Relaxed structures from a DFT study of IrH(PF3)4 adsorbed on Ir(111) precovered with 5.0 P per nm²

They can include metastable forms and reference structures, such as a clean host or a free molecule. Learned potentials proposed many of the starting structures, and made any amorphous part.

A slab (F12HIr151P12), relaxed in rev-vdW-DF2 with the first 100 atoms held:
176
Lattice="13.643 0 0 -6.8215 11.8152 0 0 0 32.5" pbc="T T F"
Ir 1.364 0.788 6
Ir 4.093 0.788 6
Ir 6.821 0.788 6
Ir 9.55 0.788 6
Ir 12.279 0.788 6
Ir 0 3.151 6
Ir 2.729 3.151 6
Ir 5.457 3.151 6
Ir 8.186 3.151 6
Ir 10.914 3.151 6
Ir -1.364 5.514 6
Ir 1.364 5.514 6
Ir 4.093 5.514 6
Ir 6.822 5.514 6
Ir 9.55 5.514 6
Ir -2.729 7.877 6
Ir 0 7.877 6
Ir 2.729 7.877 6
Ir 5.457 7.877 6
Ir 8.186 7.877 6
Ir -4.093 10.24 6
Ir -1.364 10.24 6
Ir 1.364 10.24 6
Ir 4.093 10.24 6
Ir 6.822 10.24 6
Ir 0 0 8.228
Ir 2.729 0 8.228
Ir 5.457 0 8.228
Ir 8.186 0 8.228
Ir 10.914 0 8.228
Ir -1.364 2.363 8.228
Ir 1.364 2.363 8.228
Ir 4.093 2.363 8.228
Ir 6.822 2.363 8.228
Ir 9.55 2.363 8.228
Ir -2.729 4.726 8.228
Ir 0 4.726 8.228
Ir 2.729 4.726 8.228
Ir 5.457 4.726 8.228
Ir 8.186 4.726 8.228
Ir -4.093 7.089 8.228
Ir -1.364 7.089 8.228
Ir 1.364 7.089 8.228
Ir 4.093 7.089 8.228
Ir 6.821 7.089 8.228
Ir -5.457 9.452 8.228
Ir -2.729 9.452 8.228
Ir 0 9.452 8.228
Ir 2.729 9.452 8.228
Ir 5.457 9.452 8.228
Ir 0 1.575 10.456
Ir 2.729 1.575 10.456
Ir 5.457 1.575 10.456
Ir 8.186 1.575 10.456
Ir 10.914 1.575 10.456
Ir -1.364 3.938 10.456
Ir 1.364 3.938 10.456
Ir 4.093 3.938 10.456
Ir 6.822 3.938 10.456
Ir 9.55 3.938 10.456
Ir -2.729 6.301 10.456
Ir 0 6.301 10.456
Ir 2.729 6.301 10.456
Ir 5.457 6.301 10.456
Ir 8.186 6.301 10.456
Ir -4.093 8.665 10.456
Ir -1.364 8.665 10.456
Ir 1.364 8.665 10.456
Ir 4.093 8.665 10.456
Ir 6.821 8.665 10.456
Ir -5.457 11.027 10.456
Ir -2.729 11.027 10.456
Ir 0 11.027 10.456
Ir 2.729 11.027 10.456
Ir 5.457 11.027 10.456
Ir 1.364 0.788 12.684
Ir 4.093 0.788 12.684
Ir 6.821 0.788 12.684
Ir 9.55 0.788 12.684
Ir 12.279 0.788 12.684
Ir 0 3.151 12.684
Ir 2.729 3.151 12.684
Ir 5.457 3.151 12.684
Ir 8.186 3.151 12.684
Ir 10.914 3.151 12.684
Ir -1.364 5.514 12.684
Ir 1.364 5.514 12.684
Ir 4.093 5.514 12.684
Ir 6.822 5.514 12.684
Ir 9.55 5.514 12.684
Ir -2.729 7.877 12.684
Ir 0 7.877 12.684
Ir 2.729 7.877 12.684
Ir 5.457 7.877 12.684
Ir 8.186 7.877 12.684
Ir -4.093 10.24 12.684
Ir -1.364 10.24 12.684
Ir 1.364 10.24 12.684
Ir 4.093 10.24 12.684
Ir 6.822 10.24 12.684
Ir 2.737 0.009 14.896
Ir 5.45 0.001 14.916
Ir 10.899 0.004 14.876
Ir -1.364 2.369 14.921
Ir 1.352 2.37 14.898
Ir 4.099 2.36 14.925
Ir 6.824 2.373 14.883
Ir 9.55 2.367 14.894
Ir 0.001 4.72 14.91
Ir 2.747 4.722 14.862
Ir 5.455 4.725 14.896
Ir 8.188 4.725 14.919
Ir 10.9 4.723 14.886
Ir -1.364 7.095 14.9
Ir 1.368 7.093 14.92
Ir 4.089 7.085 14.911
Ir 6.83 7.08 14.88
Ir 9.547 7.093 14.889
Ir -2.72 9.44 14.886
Ir 2.727 9.447 14.918
Ir -0.005 9.457 14.892
Ir 5.474 9.458 14.891
Ir 8.179 9.453 14.922
Ir 1.378 11.809 14.892
Ir 6.824 11.801 14.897
Ir 8.114 1.542 17.143
Ir 1.392 3.944 17.145
Ir 4.031 3.946 17.148
Ir 6.841 3.912 17.14
Ir 9.558 3.966 17.138
Ir -2.665 6.259 17.15
Ir -0.03 6.304 17.08
Ir 2.685 6.281 17.143
Ir 8.15 6.296 17.125
Ir 5.483 6.353 17.145
Ir -4.075 8.719 17.149
Ir -1.386 8.659 17.129
Ir 4.08 8.669 17.148
Ir -2.776 11.023 17.146
Ir 2.754 11.045 17.057
Ir 10.947 1.524 17.158
Ir -0.001 1.588 17.153
Ir 2.723 1.573 17.16
Ir 5.471 1.558 17.163
Ir -1.365 3.96 17.168
Ir 6.794 8.66 17.152
Ir -5.473 11.024 17.157
Ir 5.425 11.044 17.155
Ir 0.026 11.055 17.155
Ir 1.369 8.657 17.3
P 9.529 2.338 18.783
P 0.021 3.168 18.848
P 5.453 4.734 18.792
P -4.089 7.082 18.772
P 6.79 10.246 18.846
P 4.083 0.783 18.852
P 2.864 7.783 18.882
P -0.151 9.537 18.863
F 0.677 6.053 20.818
H -2.1 6.894 20.803
F -2.687 9.846 21.189
F 11.239 3.785 21.343
F 9.159 4.906 21.376
F -4.692 8.748 21.78
F 0.966 8.163 21.858
P 0.151 6.829 22.085
P 10.53 4.936 22.156
P -3.18 8.774 22.232
Ir -2.043 6.867 22.441
F 1.104 6.195 23.171
F 10.094 4.09 23.415
F -3.347 9.717 23.486
P -1.965 6.839 24.692
F -1.368 5.58 25.412
F -1.141 7.949 25.436
F -3.306 6.962 25.5

A slab (F12HIr151P12), relaxed in rev-vdW-DF2 with the first 100 atoms held:
176
Lattice="13.643 0 0 -6.8215 11.8152 0 0 0 32.5" pbc="T T F"
Ir 1.364 0.788 6
Ir 4.093 0.788 6
Ir 6.821 0.788 6
Ir 9.55 0.788 6
Ir 12.279 0.788 6
Ir 0 3.151 6
Ir 2.729 3.151 6
Ir 5.457 3.151 6
Ir 8.186 3.151 6
Ir 10.914 3.151 6
Ir -1.364 5.514 6
Ir 1.364 5.514 6
Ir 4.093 5.514 6
Ir 6.822 5.514 6
Ir 9.55 5.514 6
Ir -2.729 7.877 6
Ir 0 7.877 6
Ir 2.729 7.877 6
Ir 5.457 7.877 6
Ir 8.186 7.877 6
Ir -4.093 10.24 6
Ir -1.364 10.24 6
Ir 1.364 10.24 6
Ir 4.093 10.24 6
Ir 6.822 10.24 6
Ir 0 0 8.228
Ir 2.729 0 8.228
Ir 5.457 0 8.228
Ir 8.186 0 8.228
Ir 10.914 0 8.228
Ir -1.364 2.363 8.228
Ir 1.364 2.363 8.228
Ir 4.093 2.363 8.228
Ir 6.822 2.363 8.228
Ir 9.55 2.363 8.228
Ir -2.729 4.726 8.228
Ir 0 4.726 8.228
Ir 2.729 4.726 8.228
Ir 5.457 4.726 8.228
Ir 8.186 4.726 8.228
Ir -4.093 7.089 8.228
Ir -1.364 7.089 8.228
Ir 1.364 7.089 8.228
Ir 4.093 7.089 8.228
Ir 6.821 7.089 8.228
Ir -5.457 9.452 8.228
Ir -2.729 9.452 8.228
Ir 0 9.452 8.228
Ir 2.729 9.452 8.228
Ir 5.457 9.452 8.228
Ir 0 1.575 10.456
Ir 2.729 1.575 10.456
Ir 5.457 1.575 10.456
Ir 8.186 1.575 10.456
Ir 10.914 1.575 10.456
Ir -1.364 3.938 10.456
Ir 1.364 3.938 10.456
Ir 4.093 3.938 10.456
Ir 6.822 3.938 10.456
Ir 9.55 3.938 10.456
Ir -2.729 6.301 10.456
Ir 0 6.301 10.456
Ir 2.729 6.301 10.456
Ir 5.457 6.301 10.456
Ir 8.186 6.301 10.456
Ir -4.093 8.665 10.456
Ir -1.364 8.665 10.456
Ir 1.364 8.665 10.456
Ir 4.093 8.665 10.456
Ir 6.821 8.665 10.456
Ir -5.457 11.027 10.456
Ir -2.729 11.027 10.456
Ir 0 11.027 10.456
Ir 2.729 11.027 10.456
Ir 5.457 11.027 10.456
Ir 1.364 0.788 12.684
Ir 4.093 0.788 12.684
Ir 6.821 0.788 12.684
Ir 9.55 0.788 12.684
Ir 12.279 0.788 12.684
Ir 0 3.151 12.684
Ir 2.729 3.151 12.684
Ir 5.457 3.151 12.684
Ir 8.186 3.151 12.684
Ir 10.914 3.151 12.684
Ir -1.364 5.514 12.684
Ir 1.364 5.514 12.684
Ir 4.093 5.514 12.684
Ir 6.822 5.514 12.684
Ir 9.55 5.514 12.684
Ir -2.729 7.877 12.684
Ir 0 7.877 12.684
Ir 2.729 7.877 12.684
Ir 5.457 7.877 12.684
Ir 8.186 7.877 12.684
Ir -4.093 10.24 12.684
Ir -1.364 10.24 12.684
Ir 1.364 10.24 12.684
Ir 4.093 10.24 12.684
Ir 6.822 10.24 12.684
Ir 2.737 0.009 14.896
Ir 5.45 0 14.917
Ir 10.899 0.004 14.876
Ir -1.363 2.369 14.92
Ir 1.352 2.37 14.899
Ir 4.099 2.36 14.925
Ir 6.824 2.373 14.883
Ir 9.55 2.368 14.892
Ir 0.001 4.72 14.91
Ir 2.747 4.722 14.863
Ir 5.455 4.725 14.896
Ir 8.187 4.727 14.919
Ir 10.9 4.724 14.884
Ir -4.096 7.093 14.89
Ir -1.364 7.096 14.899
Ir 1.369 7.093 14.92
Ir 4.089 7.085 14.912
Ir 6.831 7.08 14.88
Ir -2.721 9.44 14.886
Ir 2.727 9.446 14.918
Ir -0.006 9.457 14.892
Ir 5.473 9.457 14.892
Ir 8.179 9.453 14.922
Ir 1.378 11.809 14.892
Ir 6.824 11.801 14.897
Ir 8.111 1.54 17.14
Ir 1.391 3.943 17.147
Ir 4.031 3.946 17.148
Ir 6.841 3.913 17.14
Ir 9.558 3.972 17.131
Ir -0.03 6.304 17.078
Ir 2.685 6.281 17.145
Ir 8.155 6.3 17.132
Ir 5.484 6.355 17.144
Ir -1.386 8.658 17.126
Ir -2.776 11.022 17.146
Ir 2.754 11.045 17.057
Ir 10.951 1.523 17.152
Ir 0 1.588 17.153
Ir 2.723 1.572 17.161
Ir 5.471 1.558 17.165
Ir -1.365 3.959 17.165
Ir -2.664 6.261 17.15
Ir -4.074 8.715 17.154
Ir 4.079 8.668 17.152
Ir 6.794 8.659 17.151
Ir -5.473 11.023 17.157
Ir 5.425 11.043 17.154
Ir 0.025 11.053 17.158
Ir 1.368 8.658 17.297
P 9.532 2.345 18.764
P 0.016 3.168 18.848
P 5.452 4.738 18.79
P -4.074 7.08 18.788
P 6.789 10.245 18.845
P 4.083 0.782 18.853
P 2.853 7.785 18.886
P -0.154 9.528 18.863
F 3.133 11.165 20.664
F 11.924 0.677 20.976
F 6.763 2.527 21.041
F 7.202 0.189 21.085
F 10.999 4.321 21.252
F 8.642 4.706 21.31
P 10.626 0.257 21.766
P 7.428 1.46 21.98
P 9.751 3.964 22.148
F 4.467 10.926 22.622
Ir 9.482 1.855 22.821
F 6.227 1.255 22.971
F 9.985 5.07 23.247
H 10.974 2.143 23.433
P 9.06 1.526 24.983
F 7.634 1.095 25.491
F 9.915 0.444 25.746
F 9.313 2.715 25.985

A slab (F12HIr151P12), relaxed in rev-vdW-DF2 with the first 100 atoms held:
176
Lattice="13.643 0 0 -6.8215 11.8152 0 0 0 32.5" pbc="T T F"
Ir 1.364 0.788 6
Ir 4.093 0.788 6
Ir 6.821 0.788 6
Ir 9.55 0.788 6
Ir 12.279 0.788 6
Ir 0 3.151 6
Ir 2.729 3.151 6
Ir 5.457 3.151 6
Ir 8.186 3.151 6
Ir 10.914 3.151 6
Ir -1.364 5.514 6
Ir 1.364 5.514 6
Ir 4.093 5.514 6
Ir 6.822 5.514 6
Ir 9.55 5.514 6
Ir -2.729 7.877 6
Ir 0 7.877 6
Ir 2.729 7.877 6
Ir 5.457 7.877 6
Ir 8.186 7.877 6
Ir -4.093 10.24 6
Ir -1.364 10.24 6
Ir 1.364 10.24 6
Ir 4.093 10.24 6
Ir 6.822 10.24 6
Ir 0 0 8.228
Ir 2.729 0 8.228
Ir 5.457 0 8.228
Ir 8.186 0 8.228
Ir 10.914 0 8.228
Ir -1.364 2.363 8.228
Ir 1.364 2.363 8.228
Ir 4.093 2.363 8.228
Ir 6.822 2.363 8.228
Ir 9.55 2.363 8.228
Ir -2.729 4.726 8.228
Ir 0 4.726 8.228
Ir 2.729 4.726 8.228
Ir 5.457 4.726 8.228
Ir 8.186 4.726 8.228
Ir -4.093 7.089 8.228
Ir -1.364 7.089 8.228
Ir 1.364 7.089 8.228
Ir 4.093 7.089 8.228
Ir 6.821 7.089 8.228
Ir -5.457 9.452 8.228
Ir -2.729 9.452 8.228
Ir 0 9.452 8.228
Ir 2.729 9.452 8.228
Ir 5.457 9.452 8.228
Ir 0 1.575 10.456
Ir 2.729 1.575 10.456
Ir 5.457 1.575 10.456
Ir 8.186 1.575 10.456
Ir 10.914 1.575 10.456
Ir -1.364 3.938 10.456
Ir 1.364 3.938 10.456
Ir 4.093 3.938 10.456
Ir 6.822 3.938 10.456
Ir 9.55 3.938 10.456
Ir -2.729 6.301 10.456
Ir 0 6.301 10.456
Ir 2.729 6.301 10.456
Ir 5.457 6.301 10.456
Ir 8.186 6.301 10.456
Ir -4.093 8.665 10.456
Ir -1.364 8.665 10.456
Ir 1.364 8.665 10.456
Ir 4.093 8.665 10.456
Ir 6.821 8.665 10.456
Ir -5.457 11.027 10.456
Ir -2.729 11.027 10.456
Ir 0 11.027 10.456
Ir 2.729 11.027 10.456
Ir 5.457 11.027 10.456
Ir 1.364 0.788 12.684
Ir 4.093 0.788 12.684
Ir 6.821 0.788 12.684
Ir 9.55 0.788 12.684
Ir 12.279 0.788 12.684
Ir 0 3.151 12.684
Ir 2.729 3.151 12.684
Ir 5.457 3.151 12.684
Ir 8.186 3.151 12.684
Ir 10.914 3.151 12.684
Ir -1.364 5.514 12.684
Ir 1.364 5.514 12.684
Ir 4.093 5.514 12.684
Ir 6.822 5.514 12.684
Ir 9.55 5.514 12.684
Ir -2.729 7.877 12.684
Ir 0 7.877 12.684
Ir 2.729 7.877 12.684
Ir 5.457 7.877 12.684
Ir 8.186 7.877 12.684
Ir -4.093 10.24 12.684
Ir -1.364 10.24 12.684
Ir 1.364 10.24 12.684
Ir 4.093 10.24 12.684
Ir 6.822 10.24 12.684
Ir 2.737 0.009 14.896
Ir 5.45 0.001 14.916
Ir 10.899 0.004 14.876
Ir -1.364 2.369 14.921
Ir 1.352 2.37 14.898
Ir 4.099 2.36 14.925
Ir 6.824 2.373 14.883
Ir 9.55 2.367 14.894
Ir 0.001 4.72 14.91
Ir 2.747 4.722 14.862
Ir 5.455 4.725 14.896
Ir 8.188 4.725 14.919
Ir 10.9 4.723 14.886
Ir -1.364 7.095 14.9
Ir 1.368 7.093 14.92
Ir 4.09 7.085 14.911
Ir 6.83 7.08 14.88
Ir 9.547 7.093 14.889
Ir -2.72 9.44 14.886
Ir 2.727 9.447 14.918
Ir -0.005 9.457 14.892
Ir 5.474 9.458 14.891
Ir 8.179 9.453 14.922
Ir 1.378 11.809 14.892
Ir 6.824 11.801 14.897
Ir 8.114 1.542 17.142
Ir 1.392 3.944 17.145
Ir 4.031 3.946 17.148
Ir 6.841 3.912 17.14
Ir 9.558 3.966 17.138
Ir -0.03 6.304 17.08
Ir 2.685 6.28 17.143
Ir 8.15 6.296 17.125
Ir 5.483 6.353 17.145
Ir -4.075 8.719 17.149
Ir -1.386 8.658 17.13
Ir 4.081 8.669 17.147
Ir -2.776 11.023 17.146
Ir 2.754 11.045 17.057
Ir 10.948 1.524 17.158
Ir -0.001 1.588 17.152
Ir 2.723 1.573 17.16
Ir 5.471 1.558 17.163
Ir -1.365 3.959 17.168
Ir -2.665 6.259 17.15
Ir 6.794 8.66 17.152
Ir -5.473 11.024 17.157
Ir 5.425 11.044 17.155
Ir 0.026 11.054 17.155
Ir 1.369 8.657 17.3
P 9.529 2.337 18.782
P 0.021 3.167 18.847
P 5.453 4.734 18.792
P -4.088 7.082 18.773
P 6.791 10.246 18.846
P 4.083 0.782 18.852
P 2.864 7.783 18.881
P -0.151 9.536 18.863
F 0.694 6.031 20.813
H -2.088 6.868 20.801
F -2.686 9.815 21.189
F 11.256 3.752 21.349
F 9.18 4.88 21.362
F 0.976 8.144 21.849
F -4.684 8.717 21.804
P 0.166 6.807 22.079
P 10.545 4.908 22.152
P -3.167 8.743 22.239
Ir -2.027 6.837 22.439
F 1.123 6.178 23.165
F 10.097 4.067 23.41
F -3.322 9.689 23.493
P -1.943 6.803 24.69
F -1.352 5.537 25.405
F -1.109 7.905 25.435
F -3.28 6.931 25.503

A slab (F12HIr151P12), relaxed in rev-vdW-DF2 with the first 100 atoms held:
176
Lattice="13.643 0 0 -6.8215 11.8152 0 0 0 32.5" pbc="T T F"
Ir 1.364 0.788 6
Ir 4.093 0.788 6
Ir 6.821 0.788 6
Ir 9.55 0.788 6
Ir 12.279 0.788 6
Ir 0 3.151 6
Ir 2.729 3.151 6
Ir 5.457 3.151 6
Ir 8.186 3.151 6
Ir 10.914 3.151 6
Ir -1.364 5.514 6
Ir 1.364 5.514 6
Ir 4.093 5.514 6
Ir 6.822 5.514 6
Ir 9.55 5.514 6
Ir -2.729 7.877 6
Ir 0 7.877 6
Ir 2.729 7.877 6
Ir 5.457 7.877 6
Ir 8.186 7.877 6
Ir -4.093 10.24 6
Ir -1.364 10.24 6
Ir 1.364 10.24 6
Ir 4.093 10.24 6
Ir 6.822 10.24 6
Ir 0 0 8.228
Ir 2.729 0 8.228
Ir 5.457 0 8.228
Ir 8.186 0 8.228
Ir 10.914 0 8.228
Ir -1.364 2.363 8.228
Ir 1.364 2.363 8.228
Ir 4.093 2.363 8.228
Ir 6.822 2.363 8.228
Ir 9.55 2.363 8.228
Ir -2.729 4.726 8.228
Ir 0 4.726 8.228
Ir 2.729 4.726 8.228
Ir 5.457 4.726 8.228
Ir 8.186 4.726 8.228
Ir -4.093 7.089 8.228
Ir -1.364 7.089 8.228
Ir 1.364 7.089 8.228
Ir 4.093 7.089 8.228
Ir 6.821 7.089 8.228
Ir -5.457 9.452 8.228
Ir -2.729 9.452 8.228
Ir 0 9.452 8.228
Ir 2.729 9.452 8.228
Ir 5.457 9.452 8.228
Ir 0 1.575 10.456
Ir 2.729 1.575 10.456
Ir 5.457 1.575 10.456
Ir 8.186 1.575 10.456
Ir 10.914 1.575 10.456
Ir -1.364 3.938 10.456
Ir 1.364 3.938 10.456
Ir 4.093 3.938 10.456
Ir 6.822 3.938 10.456
Ir 9.55 3.938 10.456
Ir -2.729 6.301 10.456
Ir 0 6.301 10.456
Ir 2.729 6.301 10.456
Ir 5.457 6.301 10.456
Ir 8.186 6.301 10.456
Ir -4.093 8.665 10.456
Ir -1.364 8.665 10.456
Ir 1.364 8.665 10.456
Ir 4.093 8.665 10.456
Ir 6.821 8.665 10.456
Ir -5.457 11.027 10.456
Ir -2.729 11.027 10.456
Ir 0 11.027 10.456
Ir 2.729 11.027 10.456
Ir 5.457 11.027 10.456
Ir 1.364 0.788 12.684
Ir 4.093 0.788 12.684
Ir 6.821 0.788 12.684
Ir 9.55 0.788 12.684
Ir 12.279 0.788 12.684
Ir 0 3.151 12.684
Ir 2.729 3.151 12.684
Ir 5.457 3.151 12.684
Ir 8.186 3.151 12.684
Ir 10.914 3.151 12.684
Ir -1.364 5.514 12.684
Ir 1.364 5.514 12.684
Ir 4.093 5.514 12.684
Ir 6.822 5.514 12.684
Ir 9.55 5.514 12.684
Ir -2.729 7.877 12.684
Ir 0 7.877 12.684
Ir 2.729 7.877 12.684
Ir 5.457 7.877 12.684
Ir 8.186 7.877 12.684
Ir -4.093 10.24 12.684
Ir -1.364 10.24 12.684
Ir 1.364 10.24 12.684
Ir 4.093 10.24 12.684
Ir 6.822 10.24 12.684
Ir 2.736 0.009 14.896
Ir 5.451 0.001 14.916
Ir 10.898 0.004 14.875
Ir -1.364 2.368 14.92
Ir 1.352 2.37 14.897
Ir 4.099 2.36 14.925
Ir 6.824 2.373 14.883
Ir 9.55 2.368 14.894
Ir 0.002 4.72 14.909
Ir 2.747 4.722 14.862
Ir 5.455 4.725 14.897
Ir 8.187 4.726 14.919
Ir 10.9 4.723 14.884
Ir -1.363 7.096 14.899
Ir 1.369 7.093 14.919
Ir 4.09 7.085 14.912
Ir 6.831 7.08 14.881
Ir 9.546 7.093 14.889
Ir -2.72 9.44 14.886
Ir 2.727 9.446 14.919
Ir -0.006 9.458 14.892
Ir 5.473 9.458 14.892
Ir 8.179 9.453 14.922
Ir 1.378 11.809 14.893
Ir 6.824 11.801 14.897
Ir 8.115 1.543 17.145
Ir 1.393 3.943 17.145
Ir 4.032 3.946 17.148
Ir 6.842 3.912 17.14
Ir 9.559 3.967 17.137
Ir -2.662 6.259 17.143
Ir -0.029 6.304 17.078
Ir 2.686 6.28 17.144
Ir 8.153 6.298 17.129
Ir 5.485 6.353 17.147
Ir -4.074 8.719 17.15
Ir -1.384 8.66 17.128
Ir -2.776 11.024 17.146
Ir 2.753 11.045 17.057
Ir 10.947 1.525 17.158
Ir -0.001 1.587 17.151
Ir 2.724 1.573 17.16
Ir 5.472 1.558 17.164
Ir -1.364 3.959 17.164
Ir 4.079 8.667 17.152
Ir 6.794 8.66 17.153
Ir -5.474 11.023 17.158
Ir 5.423 11.045 17.151
Ir 0.026 11.054 17.158
Ir 1.369 8.657 17.295
P 9.532 2.343 18.786
P 0.022 3.166 18.845
P 5.453 4.734 18.793
P -4.07 7.084 18.771
P 6.782 10.249 18.843
P 4.083 0.782 18.853
P 2.851 7.782 18.885
P -0.148 9.531 18.864
F -0.954 6.409 20.726
F -2.421 4.529 20.909
F -2.742 9.722 21.061
F 8.368 4.879 21.221
F 7.3 7 21.385
F -5.068 9.596 21.566
P -1.93 5.748 21.776
P 8.329 6.121 22.182
P -3.692 9.133 22.174
F -0.822 5.003 22.615
Ir -3.373 7.042 22.876
F -3.497 10.294 23.222
F 7.342 5.541 23.256
H -1.966 7.714 23.378
P -3.554 6.683 25.066
F 8.848 5.936 25.682
F -2.412 5.865 25.781
F -3.532 7.929 26.032
